Relaxed crystal structures

GdHoAl6 (P-6m2), relaxed in r2SCAN:
{"group": "P-6m2", "cell": {"a": 6.28, "c": 4.569}, "sites": [["Gd", "1a", 0, 0, 0], ["Ho", "1d", "1/3", "2/3", 0.5], ["Al", "3j", 0.5207, 0.4793, 0], ["Al", "3k", 0.8117, 0.1883, 0.5]]}

LaHoAl4 (F-43m), relaxed in r2SCAN:
{"group": "F-43m", "cell": {"a": 7.973}, "sites": [["Ho", "4a", 0, 0, 0], ["La", "4c", 0.25, 0.25, 0.25], ["Al", "16e", 0.6251, 0.6251, 0.6251]]}

HoThAl4 (P6/mmm), relaxed in r2SCAN:
{"group": "P6/mmm", "cell": {"a": 4.547, "c": 7.246}, "sites": [["Ho", "1a", 0, 0, 0], ["Th", "1b", 0, 0, 0.5], ["Al", "4h", "1/3", "2/3", 0.2318]]}

HoThAl6 (P-6m2), relaxed in r2SCAN:
{"group": "P-6m2", "cell": {"a": 6.407, "c": 4.574}, "sites": [["Th", "1a", 0, 0, 0], ["Ho", "1d", "1/3", "2/3", 0.5], ["Al", "3j", 0.5228, 0.4772, 0], ["Al", "3k", 0.807, 0.193, 0.5]]}

HoThAl4 (Immm), relaxed in r2SCAN:
{"group": "Immm", "cell": {"a": 4.551, "b": 7.891, "c": 7.263}, "sites": [["Ho", "2a", 0, 0, 0], ["Th", "2c", 0.5, 0.5, 0], ["Al", "8l", 0, 0.3337, 0.255]]}

HoThAl4 (I-4m2), relaxed in r2SCAN:
{"group": "I-4m2", "cell": {"a": 4.27, "c": 15.127}, "sites": [["Ho", "2a", 0, 0, 0], ["Th", "2c", 0, 0.5, 0.25], ["Al", "4e", 0, 0, 0.4183], ["Al", "4f", 0, 0.5, 0.6668]]}

CaHoAl6 (P-6m2), relaxed in r2SCAN:
{"group": "P-6m2", "cell": {"a": 6.344, "c": 4.561}, "sites": [["Ca", "1a", 0, 0, 0], ["Ho", "1d", "1/3", "2/3", 0.5], ["Al", "3j", 0.5218, 0.4782, 0], ["Al", "3k", 0.8117, 0.1883, 0.5]]}

HoPaAl4 (P6/mmm), relaxed in r2SCAN:
{"group": "P6/mmm", "cell": {"a": 4.524, "c": 6.957}, "sites": [["Ho", "1a", 0, 0, 0], ["Pa", "1b", 0, 0, 0.5], ["Al", "4h", "1/3", "2/3", 0.2468]]}

LaHoAl4 (P6/mmm), relaxed in r2SCAN:
{"group": "P6/mmm", "cell": {"a": 4.581, "c": 7.392}, "sites": [["Ho", "1a", 0, 0, 0], ["La", "1b", 0, 0, 0.5], ["Al", "4h", "1/3", "2/3", 0.2228]]}

HoAl2 (P6/mmm), relaxed in r2SCAN:
{"group": "P6/mmm", "cell": {"a": 4.522, "c": 3.47}, "sites": [["Ho", "1a", 0, 0, 0], ["Al", "2d", "1/3", "2/3", 0.5]]}

PrHoAl4 (P6/mmm), relaxed in r2SCAN:
{"group": "P6/mmm", "cell": {"a": 4.569, "c": 7.257}, "sites": [["Ho", "1a", 0, 0, 0], ["Pr", "1b", 0, 0, 0.5], ["Al", "4h", "1/3", "2/3", 0.2284]]}

PrHoAl4 (P6/mmm), relaxed in BEEF-vdW:
{"group": "P6/mmm", "cell": {"a": 4.582, "c": 7.235}, "sites": [["Ho", "1a", 0, 0, 0], ["Pr", "1b", 0, 0, 0.5], ["Al", "4h", "1/3", "2/3", 0.2303]]}

PrHoAl4 (F-43m), relaxed in r2SCAN:
{"group": "F-43m", "cell": {"a": 7.937}, "sites": [["Ho", "4a", 0, 0, 0], ["Pr", "4c", 0.25, 0.25, 0.25], ["Al", "16e", 0.6252, 0.6252, 0.6252]]}

PrHoAl4 (Immm), relaxed in r2SCAN:
{"group": "Immm", "cell": {"a": 4.551, "b": 7.293, "c": 7.925}, "sites": [["Pr", "2a", 0, 0, 0], ["Ho", "2d", 0.5, 0, 0.5], ["Al", "8l", 0, 0.2397, 0.334]]}
